Relaxed structures: CdHg3S4

Biaxial strain was applied to CdHg3S4 in the (110) plane. Positive strain is tensile. The atoms and the rest of the lattice relaxed, so that the only stress is the imposed one.

CdHg3S4 (P-43m), relaxed in TM (VASP):
{"group": "P-43m", "cell": {"a": 5.907}, "sites": [["Cd", "1a", 0, 0, 0], ["Hg", "3c", 0, 0.5, 0.5], ["S", "4e", 0.2484, 0.2484, 0.2484]]}

CdHg3S4 (P-43m), -3% biaxial strain in the (110) plane, relaxed in r2SCAN (VASP):
{"group": "Cmm2", "cell": {"a": 8.126, "b": 8.653, "c": 5.746}, "sites": [["Cd", "2a", 0, 0, 0.9998], ["Hg", "2b", 0, 0.5, 0.0189], ["Hg", "4c", 0.25, 0.25, 0.5099], ["S", "4d", 0.2486, 0.5, 0.7421], ["S", "4e", 0, 0.2465, 0.2387]]}

CdHg3S4 (P-43m), -3% biaxial strain in the (110) plane, relaxed in PBEsol (VASP):
{"group": "Cmm2", "cell": {"a": 8.059, "b": 8.576, "c": 5.699}, "sites": [["Cd", "2a", 0, 0, 0.0027], ["Hg", "2b", 0, 0.5, 0.0144], ["Hg", "4c", 0.25, 0.25, 0.5093], ["S", "4d", 0.2497, 0.5, 0.7426], ["S", "4e", 0, 0.2475, 0.2396]]}

CdHg3S4 (P-43m), -3% biaxial strain in the (110) plane, relaxed in TM (VASP):
{"group": "Cmm2", "cell": {"a": 8.103, "b": 8.601, "c": 5.729}, "sites": [["Cd", "2a", 0, 0, 0.9514], ["Hg", "2b", 0, 0.5, 0.0775], ["Hg", "4c", 0.25, 0.25, 0.5123], ["S", "4d", 0.2303, 0.5, 0.741], ["S", "4e", 0, 0.2331, 0.2322]]}

CdHg3S4 (P-43m), -1.5% biaxial strain in the (110) plane, relaxed in r2SCAN (VASP):
{"group": "Cmm2", "cell": {"a": 8.252, "b": 8.515, "c": 5.835}, "sites": [["Cd", "2a", 0, 0, 0.0004], ["Hg", "2b", 0, 0.5, 0.0084], ["Hg", "4c", 0.25, 0.25, 0.5047], ["S", "4d", 0.2496, 0, 0.747], ["S", "4e", 0, 0.2475, 0.2439]]}

CdHg3S4 (P-43m), -1.5% biaxial strain in the (110) plane, relaxed in PBEsol (VASP):
{"group": "Cmm2", "cell": {"a": 8.184, "b": 8.442, "c": 5.787}, "sites": [["Cd", "2a", 0, 0, 0.0016], ["Hg", "2b", 0, 0.5, 0.0065], ["Hg", "4c", 0.25, 0.25, 0.5044], ["S", "4d", 0.2492, 0, 0.7472], ["S", "4e", 0, 0.2481, 0.2443]]}

CdHg3S4 (P-43m), -1.5% biaxial strain in the (110) plane, relaxed in TM (VASP):
{"group": "Cmm2", "cell": {"a": 8.228, "b": 8.499, "c": 5.818}, "sites": [["Cd", "2a", 0, 0, 0.9699], ["Hg", "2b", 0, 0.5, 0.0463], ["Hg", "4c", 0.25, 0.25, 0.5067], ["S", "4d", 0.2389, 0.5, 0.7452], ["S", "4e", 0, 0.2377, 0.24]]}

CdHg3S4 (P-43m), +1.5% biaxial strain in the (110) plane, relaxed in r2SCAN (VASP):
{"group": "Cmm2", "cell": {"a": 8.244, "b": 8.503, "c": 6.013}, "sites": [["Cd", "2a", 0, 0, 0.0011], ["Hg", "2b", 0, 0.5, 0.0065], ["Hg", "4c", 0.25, 0.25, 0.5041], ["S", "4d", 0.2491, 0, 0.7476], ["S", "4e", 0, 0.2479, 0.2445]]}

CdHg3S4 (P-43m), +1.5% biaxial strain in the (110) plane, relaxed in PBEsol (VASP):
{"group": "Cmm2", "cell": {"a": 8.176, "b": 8.433, "c": 5.963}, "sites": [["Cd", "2a", 0, 0, 0.0022], ["Hg", "2b", 0, 0.5, 0.005], ["Hg", "4c", 0.25, 0.25, 0.504], ["S", "4d", 0.2489, 0, 0.7476], ["S", "4e", 0, 0.2484, 0.2448]]}

CdHg3S4 (P-43m), +1.5% biaxial strain in the (110) plane, relaxed in TM (VASP):
{"group": "Cmm2", "cell": {"a": 8.183, "b": 8.478, "c": 5.995}, "sites": [["Cd", "2a", 0, 0, 0.9959], ["Hg", "2b", 0, 0.5, 0.015], ["Hg", "4c", 0.25, 0.25, 0.5056], ["S", "4d", 0.2485, 0.5, 0.7462], ["S", "4e", 0, 0.2457, 0.2428]]}

CdHg3S4 (P-43m), +3% biaxial strain in the (110) plane, relaxed in r2SCAN (VASP):
{"group": "Cmm2", "cell": {"a": 8.12, "b": 8.629, "c": 6.102}, "sites": [["Cd", "2a", 0, 0, 0.0029], ["Hg", "2b", 0, 0.5, 0.0111], ["Hg", "4c", 0.25, 0.25, 0.5076], ["S", "4d", 0.2495, 0, 0.7443], ["S", "4e", 0, 0.2477, 0.2412]]}

CdHg3S4 (P-43m), +3% biaxial strain in the (110) plane, relaxed in PBEsol (VASP):
{"group": "Cmm2", "cell": {"a": 8.053, "b": 8.558, "c": 6.051}, "sites": [["Cd", "2a", 0, 0, 0.0044], ["Hg", "2b", 0, 0.5, 0.0088], ["Hg", "4c", 0.25, 0.25, 0.5073], ["S", "4d", 0.2491, 0, 0.7444], ["S", "4e", 0, 0.2483, 0.2417]]}

CdHg3S4 (P-43m), +3% biaxial strain in the (110) plane, relaxed in TM (VASP):
{"group": "Cmm2", "cell": {"a": 8.029, "b": 8.604, "c": 6.084}, "sites": [["Cd", "2a", 0, 0, 0.9971], ["Hg", "2b", 0, 0.5, 0.022], ["Hg", "4c", 0.25, 0.25, 0.51], ["S", "4d", 0.2474, 0.5, 0.7419], ["S", "4e", 0, 0.2452, 0.2385]]}

CdHg3S4 (P-43m), +3% biaxial strain in the (110) plane, other dimensions held, relaxed in r2SCAN (VASP):
{"group": "Cmm2", "cell": {"a": 8.378, "b": 8.629, "c": 6.102}, "sites": [["Cd", "2a", 0, 0, 0.0023], ["Hg", "2b", 0, 0.5, 0.0035], ["Hg", "4c", 0.25, 0.25, 0.5031], ["S", "4d", 0.2485, 0, 0.7486], ["S", "4e", 0, 0.2484, 0.2454]]}

CdHg3S4 (P-43m), +3% biaxial strain in the (110) plane, other dimensions held, relaxed in PBEsol (VASP):
{"group": "Cmm2", "cell": {"a": 8.308, "b": 8.558, "c": 6.051}, "sites": [["Cd", "2a", 0, 0, 0.002], ["Hg", "2b", 0, 0.5, 0.0037], ["Hg", "4c", 0.25, 0.25, 0.5032], ["S", "4d", 0.2488, 0, 0.7483], ["S", "4e", 0, 0.2486, 0.2456]]}

CdHg3S4 (P-43m), +3% biaxial strain in the (110) plane, other dimensions held, relaxed in TM (VASP):
{"group": "Cmm2", "cell": {"a": 8.353, "b": 8.604, "c": 6.084}, "sites": [["Cd", "2a", 0, 0, 0.0007], ["Hg", "2b", 0, 0.5, 0.0065], ["Hg", "4c", 0.25, 0.25, 0.5039], ["S", "4d", 0.2491, 0, 0.7479], ["S", "4e", 0, 0.2477, 0.2446]]}
